Relaxed structures from a DFT study of interstitial Ni at the As core of the 90° Shockley partial in GaAs (F-43m)

They can include metastable forms and reference structures, such as a clean host or a free molecule. Learned potentials proposed many of the starting structures, and made any amorphous part.

The defect in the dipole's cell (As288Ga288Ni, charge -3, net moment 1 μB), relaxed in r2SCAN:
577
Lattice="19.6274 -19.6999 0.0151 21.968 19.6999 -0.0305 0 0 16.0337" pbc="T T T"
As 20.441 -16.823 0.033
Ga 22.726 -15.992 0.024
As 15.674 -13.537 0.021
As 22.625 -13.535 0.014
Ga 17.993 -12.714 0.02
As 10.978 -10.272 0.019
As 17.965 -10.252 0.012
Ga 20.285 -9.434 0.007
As 20.319 -6.977 0.006
Ga 29.498 -6.2 -0.005
Ga 8.596 -6.122 0.018
Ga 15.698 -6.144 0.002
Ga 22.638 -6.149 -0.002
As 8.506 -3.663 0.022
As 22.755 -3.694 -0.003
Ga 3.822 -2.868 0.028
Ga 18.187 -2.872 -0.001
As 18.526 -0.428 -0.004
As 38.216 -0.436 0.049
Ga 35.883 0.374 0.033
As 35.438 2.821 0.018
As 21.134 2.866 -0.012
Ga 30.586 3.585 -0.014
Ga 16.637 3.749 -0.008
Ga 37.746 3.701 0.011
As 16.709 6.182 -0.014
As 23.58 6.157 -0.015
Ga 32.937 6.928 -0.005
Ga 19.002 6.993 -0.009
As 19.023 9.439 -0.007
As 25.945 9.436 -0.013
Ga 21.321 10.263 -0.01
Ga 28.272 10.257 -0.015
As 14.419 12.613 -0.016
As 21.287 12.716 -0.006
As 28.247 12.723 -0.014
Ga 16.692 13.471 -0.022
Ga 23.588 13.541 -0.007
As 23.489 15.995 -0.003
Ga 18.852 16.798 0.003
Ga 31.837 -3.066 0.054
As 3.498 -0.414 0.103
Ga 1.174 0.422 0.061
Ga 7.915 0.399 0.062
As 32.349 -0.683 0.344
Ga 13.877 0.62 0.273
Ga 11.639 0.612 1.309
As 34.479 -0.635 1.803
Ga 12.175 -6.058 1.946
As 12.238 -3.574 1.855
As 28.709 -0.445 1.94
As 10.965 2.933 1.897
Ga 8.701 7.019 1.943
As 16.985 -16.806 2.043
Ga 19.288 -15.982 2.036
As 19.17 -13.528 2.024
As 26.045 -13.502 1.99
Ga 14.457 -12.758 2.024
Ga 21.475 -12.71 2.016
As 14.459 -10.27 2.013
As 21.439 -10.255 2.01
As 28.298 -10.253 1.981
Ga 30.605 -9.492 1.992
Ga 9.816 -9.405 2.024
Ga 16.792 -9.438 2.018
Ga 23.741 -9.422 2.005
As 30.589 -7.072 1.996
As 16.833 -6.969 2.021
As 23.768 -6.973 2.001
As 9.828 -6.908 2.017
Ga 32.9 -6.362 2.021
Ga 19.171 -6.155 2.012
Ga 26.076 -6.153 1.99
As 32.861 -3.971 2.046
As 5.035 -3.674 2.037
As 19.297 -3.696 2.017
As 26.167 -3.703 1.987
Ga 35.064 -3.012 1.971
Ga 21.637 -2.861 2.002
Ga 28.48 -2.901 1.986
Ga 14.68 -2.814 1.98
As 21.928 -0.412 2.003
Ga 17.493 0.406 2.026
Ga 24.277 0.423 1.965
Ga 31.012 0.351 2.047
Ga 39.346 0.449 2.003
As 31.674 2.76 2.034
As 4.243 2.873 2.014
As 17.712 2.864 1.996
As 24.612 2.872 1.979
Ga 34.136 3.518 2.013
Ga 20.017 3.694 1.998
Ga 26.986 3.672 1.961
Ga 6.494 3.758 1.968
Ga 13.208 3.822 1.965
As 34.096 6.042 2.003
As 27.075 6.145 1.98
As 13.269 6.239 1.989
As 20.126 6.152 1.994
Ga 29.425 6.948 1.982
Ga 15.577 6.978 1.991
Ga 22.438 6.981 1.993
As 15.587 9.406 1.988
As 22.473 9.44 1.995
As 29.456 9.435 1.987
Ga 17.871 10.246 1.998
Ga 24.789 10.267 1.994
As 17.833 12.692 2
As 24.765 12.728 1.999
Ga 20.118 13.522 1.997
Ga 27.083 13.564 1.999
As 20.015 15.974 2.003
Ga 22.293 16.812 1.998
As 22.016 19.275 2.009
Ga 7.353 -2.795 2.072
As 15.203 -0.403 2.057
Ga 4.677 0.426 2.09
As 7.055 -0.338 2.214
As 11.753 -0.364 3.635
Ga 11.191 -2.754 3.916
Ga 9.857 3.806 3.927
As 9.846 6.235 3.937
As 20.444 -16.822 4.041
Ga 22.733 -15.992 4.035
As 15.685 -13.517 4.029
As 22.62 -13.539 4.021
Ga 18.004 -12.703 4.028
Ga 24.91 -12.71 4.009
As 10.975 -10.282 4.026
As 24.868 -10.262 4.006
As 17.972 -10.249 4.019
Ga 27.163 -9.451 3.991
Ga 13.292 -9.404 4.01
Ga 20.29 -9.432 4.014
As 20.326 -6.978 4.011
As 27.163 -7.016 3.997
As 13.317 -6.91 3.987
Ga 29.465 -6.252 3.998
Ga 15.671 -6.118 4.024
Ga 22.641 -6.144 4.005
Ga 8.675 -6.011 4.028
As 29.477 -3.826 3.997
As 15.768 -3.65 4.032
As 22.76 -3.692 4.002
As 36.209 -3.723 4.022
As 8.704 -3.501 4.037
Ga 31.757 -3.077 4.022
Ga 3.793 -2.879 4.03
Ga 18.15 -2.856 4.019
Ga 25.081 -2.86 3.994
As 31.853 -0.665 4.029
As 3.464 -0.422 4.037
As 25.346 -0.409 3.985
As 38.328 -0.428 4.034
Ga 1.146 0.422 4.035
Ga 14.051 0.394 4.045
Ga 20.835 0.416 4.033
Ga 27.672 0.421 3.965
As 14.281 2.869 3.953
As 21.142 2.867 4.001
As 28.1 2.859 3.992
As 35.465 2.859 4.024
As 7.575 2.999 3.997
Ga 30.502 3.642 4.018
Ga 16.579 3.678 3.995
Ga 23.479 3.699 3.992
Ga 37.767 3.737 4.015
As 16.682 6.131 3.996
As 30.568 6.12 4.004
As 23.591 6.162 3.995
Ga 32.924 6.914 4.005
Ga 12.138 7.022 3.992
Ga 18.981 6.962 3.998
Ga 25.926 6.984 3.99
As 12.132 9.444 3.99
As 19.01 9.416 3.999
As 25.968 9.456 3.994
Ga 14.451 10.184 3.999
Ga 21.31 10.248 4
Ga 28.3 10.295 3.994
As 14.438 12.598 4.003
As 21.274 12.703 4.002
As 28.308 12.781 3.996
Ga 16.688 13.524 4.002
Ga 23.574 13.53 4.001
As 23.466 15.985 4.004
Ga 18.854 16.794 4.009
As 18.493 -0.412 4.08
Ni 34.072 -0.426 4.053
Ga 36.083 0.463 4.089
Ga 8.086 0.612 4.298
Ga 10.319 0.604 5.335
As 10.942 2.928 5.908
Ga 19.282 -15.99 6.048
As 19.166 -13.534 6.034
As 26.041 -13.503 6.027
Ga 14.448 -12.766 6.03
Ga 21.472 -12.714 6.028
As 14.456 -10.278 6.011
As 21.435 -10.258 6.02
As 28.3 -10.262 5.991
Ga 30.601 -9.484 6.005
Ga 9.814 -9.408 6.027
Ga 16.79 -9.449 6.021
Ga 23.737 -9.424 6.009
As 30.59 -7.066 6.003
As 16.839 -6.983 6.013
As 23.763 -6.974 6.011
As 9.826 -6.912 6.03
Ga 32.899 -6.345 6.011
Ga 19.175 -6.163 6.014
Ga 26.07 -6.155 6.003
Ga 12.17 -6.061 6.01
As 32.862 -3.953 6.002
As 5.009 -3.704 6.023
As 19.305 -3.706 6.009
As 26.157 -3.705 6.007
As 12.225 -3.572 6.008
Ga 21.644 -2.869 6.009
Ga 28.467 -2.903 6.001
Ga 7.312 -2.816 6.02
As 21.959 -0.421 6.018
As 28.674 -0.449 5.999
Ga 30.998 0.307 6.027
Ga 24.282 0.429 6.007
As 31.65 2.738 6.005
As 4.236 2.877 6.027
As 17.689 2.859 6.007
As 24.602 2.878 6.006
Ga 34.111 3.503 6.026
Ga 13.232 3.72 5.967
Ga 20.009 3.683 6.003
Ga 26.964 3.691 6.008
Ga 6.497 3.758 6.025
As 34.088 6.031 6.007
As 20.121 6.143 6.002
As 13.257 6.167 5.982
As 27.067 6.158 6.004
Ga 8.705 7.005 5.958
Ga 15.559 6.957 6.001
Ga 22.436 6.972 6.001
Ga 29.414 6.965 6.012
As 15.579 9.393 6.009
As 22.47 9.431 6.002
As 29.451 9.446 6.006
Ga 17.865 10.24 6
Ga 24.785 10.254 6
As 17.83 12.687 6.004
As 24.755 12.713 6.001
Ga 20.116 13.524 6.008
Ga 27.07 13.541 5.996
As 20.017 15.977 6.013
Ga 22.297 16.819 6.013
As 22.049 19.285 6.038
As 16.977 -16.815 6.052
Ga 35.064 -2.991 6.072
Ga 14.633 -2.785 6.059
As 6.767 -0.404 6.099
Ga 4.491 0.414 6.07
Ga 17.308 0.415 6.077
Ga 39.348 0.438 6.076
As 14.916 -0.334 6.201
As 34.507 -0.615 6.267
As 10.204 -0.389 7.64
As 32.264 -0.655 7.821
Ga 10.815 -2.778 7.916
Ga 9.871 3.778 7.928
Ga 22.727 -15.993 8.043
As 15.661 -13.55 8.035
As 22.625 -13.536 8.032
Ga 17.982 -12.721 8.035
Ga 24.904 -12.674 8.019
As 10.973 -10.279 8.033
As 17.959 -10.259 8.029
As 24.873 -10.234 8.014
Ga 13.301 -9.433 8.017
Ga 20.28 -9.438 8.024
Ga 27.175 -9.432 7.996
As 13.348 -6.955 7.992
As 20.316 -6.981 8.024
As 27.188 -6.994 8.002
Ga 22.634 -6.151 8.018
Ga 29.493 -6.215 8.004
Ga 8.596 -6.123 8.035
Ga 15.695 -6.148 8.019
As 29.532 -3.783 7.997
As 8.506 -3.664 8.04
As 15.824 -3.69 8.013
As 22.75 -3.696 8.02
Ga 31.828 -3.042 7.992
Ga 3.822 -2.87 8.043
Ga 18.184 -2.874 8.019
Ga 25.071 -2.863 8.016
As 18.523 -0.43 8.018
As 25.344 -0.413 8.027
As 38.172 -0.442 8.017
Ga 20.847 0.416 8.012
Ga 27.679 0.397 8.035
As 28.11 2.844 8.011
As 35.411 2.786 8.021
As 7.63 2.881 8.005
As 21.134 2.866 8.013
As 14.356 3.001 8.005
Ga 30.522 3.613 8.016
Ga 16.64 3.749 8.011
Ga 23.47 3.697 8.017
Ga 37.718 3.686 8.016
As 30.574 6.102 8.017
As 9.839 6.211 7.958
As 16.711 6.182 8.009
As 23.58 6.157 8.011
Ga 32.924 6.917 8.01
Ga 12.137 6.992 7.983
Ga 19.004 6.993 8.005
Ga 25.913 6.972 8.015
As 12.129 9.421 7.987
As 19.023 9.439 8.005
As 25.945 9.435 8.011
Ga 14.434 10.202 8.011
Ga 21.322 10.262 8.006
Ga 28.273 10.254 8.017
As 14.409 12.627 8.022
As 21.287 12.714 8.009
As 28.248 12.721 8.01
Ga 16.685 13.476 8.022
Ga 23.588 13.539 8.008
As 23.488 15.993 8.011
Ga 18.84 16.799 8.011
As 20.443 -16.825 8.053
As 36.228 -3.795 8.06
As 3.499 -0.416 8.121
Ga 35.805 0.326 8.149
Ga 1.175 0.42 8.087
Ga 7.916 0.398 8.081
Ga 13.879 0.62 8.288
Ga 11.64 0.613 9.325
As 12.237 -3.575 9.872
As 28.913 -0.455 9.935
As 10.966 2.934 9.914
As 16.966 -16.832 10.044
Ga 19.266 -15.994 10.047
As 19.163 -13.538 10.036
As 26.049 -13.498 10.007
Ga 14.462 -12.752 10.042
Ga 21.468 -12.715 10.031
As 14.463 -10.267 10.029
As 21.437 -10.259 10.026
As 28.31 -10.242 9.996
Ga 30.62 -9.475 10.003
Ga 9.815 -9.407 10.041
Ga 16.794 -9.437 10.036
Ga 23.739 -9.423 10.022
As 30.611 -7.051 10.004
As 16.834 -6.968 10.038
As 23.772 -6.973 10.018
As 9.827 -6.909 10.033
Ga 19.171 -6.155 10.031
Ga 26.082 -6.152 10.008
Ga 32.898 -6.24 10.035
Ga 12.174 -6.059 9.962
As 32.89 -3.82 10.046
As 19.296 -3.696 10.037
As 26.188 -3.702 10.006
Ga 21.635 -2.86 10.027
Ga 28.503 -2.882 10.002
Ga 14.678 -2.814 9.997
As 21.919 -0.41 10.041
Ga 31.437 0.284 10.002
Ga 17.489 0.405 10.046
Ga 24.262 0.424 10.036
Ga 39.296 0.409 10.013
As 31.754 2.756 9.999
As 4.245 2.874 10.032
As 17.711 2.861 10.015
As 24.614 2.873 10.022
Ga 34.17 3.552 10.025
Ga 20.015 3.695 10.019
Ga 26.994 3.673 10.033
Ga 6.495 3.761 9.985
Ga 13.208 3.824 9.982
As 27.076 6.145 10.021
As 34.107 6.062 10.014
As 13.268 6.241 10.008
As 20.126 6.152 10.011
Ga 29.432 6.931 10.038
Ga 8.706 7.028 9.959
Ga 15.575 6.983 10.012
Ga 22.436 6.984 10.015
As 15.584 9.414 10.014
As 22.472 9.443 10.013
As 29.458 9.424 10.021
Ga 17.874 10.237 10.015
Ga 24.787 10.27 10.015
As 17.84 12.676 10.021
As 24.764 12.731 10.016
Ga 20.118 13.526 10.012
Ga 27.082 13.566 10.019
As 20.016 15.975 10.011
Ga 22.291 16.814 10.009
As 21.991 19.272 10.015
As 5.033 -3.672 10.055
Ga 35.126 -2.863 10.052
Ga 7.351 -2.794 10.089
As 34.649 -0.481 10.116
As 15.2 -0.404 10.075
Ga 4.675 0.427 10.11
As 7.053 -0.338 10.233
As 11.75 -0.364 11.651
Ga 11.189 -2.754 11.932
Ga 35.946 0.361 11.945
Ga 9.858 3.811 11.944
Ga 22.724 -15.995 12.049
As 15.682 -13.544 12.041
As 22.617 -13.542 12.036
Ga 17.996 -12.718 12.04
Ga 24.908 -12.712 12.025
As 10.978 -10.276 12.041
As 17.971 -10.258 12.034
As 24.869 -10.265 12.022
Ga 27.165 -9.454 12.006
Ga 13.297 -9.399 12.024
Ga 20.288 -9.437 12.03
As 20.329 -6.98 12.027
As 27.168 -7.023 12.012
As 13.318 -6.907 12.002
Ga 29.472 -6.267 12.005
Ga 15.673 -6.115 12.04
Ga 22.645 -6.145 12.021
Ga 8.675 -6.011 12.045
As 29.489 -3.857 12.002
As 36.247 -3.762 12.034
As 22.77 -3.693 12.017
As 15.767 -3.648 12.049
Ga 3.789 -2.875 12.046
Ga 18.149 -2.856 12.037
Ga 25.093 -2.859 12.009
As 25.428 -0.418 11.998
As 38.272 -0.432 12.043
Ga 27.816 0.331 11.986
Ga 1.123 0.417 12.045
As 28.168 2.801 12.02
As 35.446 2.815 12.026
As 14.278 2.869 11.97
As 21.139 2.87 12.023
As 7.577 3.002 12.013
Ga 30.604 3.522 12.044
Ga 16.576 3.676 12.011
Ga 23.475 3.705 12.02
Ga 37.741 3.693 12.017
As 30.606 6.044 12.037
As 16.682 6.129 12.011
As 9.848 6.242 11.954
As 23.589 6.168 12.017
Ga 32.937 6.922 12.017
Ga 12.139 7.031 12.009
Ga 18.981 6.958 12.015
Ga 25.922 6.991 12.016
As 19.014 9.408 12.015
As 12.131 9.455 12.007
As 25.967 9.462 12.016
Ga 14.44 10.22 12.012
Ga 21.309 10.252 12.016
Ga 28.301 10.297 12.016
As 14.42 12.646 12.013
As 21.275 12.707 12.018
As 28.308 12.783 12.015
Ga 16.692 13.501 12.02
Ga 23.573 13.535 12.017
As 23.463 15.989 12.019
Ga 18.87 16.809 12.022
As 20.432 -16.825 12.053
As 8.703 -3.501 12.053
Ga 31.752 -3.031 12.055
As 3.451 -0.419 12.051
As 18.484 -0.411 12.102
Ga 14.047 0.394 12.063
Ga 20.822 0.419 12.06
As 31.422 -0.634 12.309
Ga 8.085 0.615 12.315
Ga 10.318 0.606 13.351
As 29.004 -0.532 13.922
As 10.942 2.93 13.924
As 19.163 -13.539 14.049
As 26.045 -13.497 14.042
Ga 14.497 -12.718 14.04
Ga 21.468 -12.718 14.043
As 21.433 -10.261 14.037
As 14.479 -10.244 14.026
As 28.311 -10.248 14.009
Ga 30.613 -9.458 14.027
Ga 9.816 -9.409 14.043
Ga 16.809 -9.429 14.035
Ga 23.735 -9.428 14.024
As 16.849 -6.969 14.028
As 23.764 -6.98 14.026
As 30.608 -7.034 14.024
As 9.826 -6.912 14.047
Ga 32.913 -6.271 14.034
Ga 19.184 -6.154 14.029
Ga 26.072 -6.165 14.017
Ga 12.17 -6.06 14.026
As 32.885 -3.852 14.042
As 5.006 -3.699 14.039
As 19.312 -3.7 14.024
As 26.162 -3.723 14.016
As 12.223 -3.571 14.025
Ga 21.651 -2.864 14.02
Ga 28.461 -2.898 13.983
Ga 35.106 -2.921 14.023
Ga 7.311 -2.814 14.036
As 34.958 -0.453 13.992
As 21.978 -0.418 14.023
Ga 24.312 0.421 13.995
As 4.234 2.879 14.041
As 17.684 2.858 14.024
As 24.625 2.874 14.013
Ga 13.231 3.722 13.984
Ga 20.002 3.685 14.02
Ga 27.001 3.676 13.999
Ga 34.233 3.65 14.03
Ga 6.497 3.763 14.04
As 20.118 6.145 14.021
As 27.079 6.147 14.012
As 34.15 6.127 14.025
As 13.255 6.17 13.998
Ga 29.431 6.943 14.013
Ga 8.709 7.016 13.975
Ga 15.557 6.959 14.01
Ga 22.43 6.977 14.017
As 15.578 9.396 14.009
As 22.467 9.436 14.019
As 29.457 9.432 14.016
Ga 17.87 10.227 14.015
Ga 24.781 10.261 14.017
As 17.842 12.668 14.013
As 24.753 12.719 14.018
Ga 20.12 13.528 14.024
Ga 27.068 13.548 14.011
As 20.023 15.982 14.031
Ga 22.3 16.823 14.032
As 16.964 -16.826 14.066
Ga 19.268 -15.997 14.061
Ga 14.632 -2.785 14.076
As 6.763 -0.402 14.113
Ga 4.485 0.416 14.082
Ga 17.3 0.415 14.096
Ga 39.316 0.42 14.064
As 31.915 2.756 14.065
As 22.032 19.287 14.055
As 14.91 -0.334 14.218
Ga 32.642 0.348 14.151
As 10.203 -0.389 15.656
Ga 10.814 -2.778 15.933
Ga 27.78 0.371 15.885
Ga 9.87 3.778 15.944
Ga 24.905 -12.672 16.035
As 24.875 -10.232 16.031
Ga 13.307 -9.426 16.034
Ga 27.178 -9.428 16.013
As 27.193 -6.989 16.021
As 13.35 -6.95 16.009
As 29.526 -3.764 16.009
As 36.236 -3.794 16.017
As 15.826 -3.688 16.029
Ga 25.078 -2.859 16.013
As 25.402 -0.417 15.991
Ga 20.853 0.415 16.013
As 28.161 2.828 15.99
As 7.628 2.881 16.02
As 14.354 3 16.021
Ga 23.471 3.696 16.011
As 30.596 6.085 16.011
As 9.838 6.211 15.975
Ga 12.135 6.994 16
Ga 25.912 6.972 16.014
As 12.128 9.423 16.006
Ga 14.438 10.19 16.012
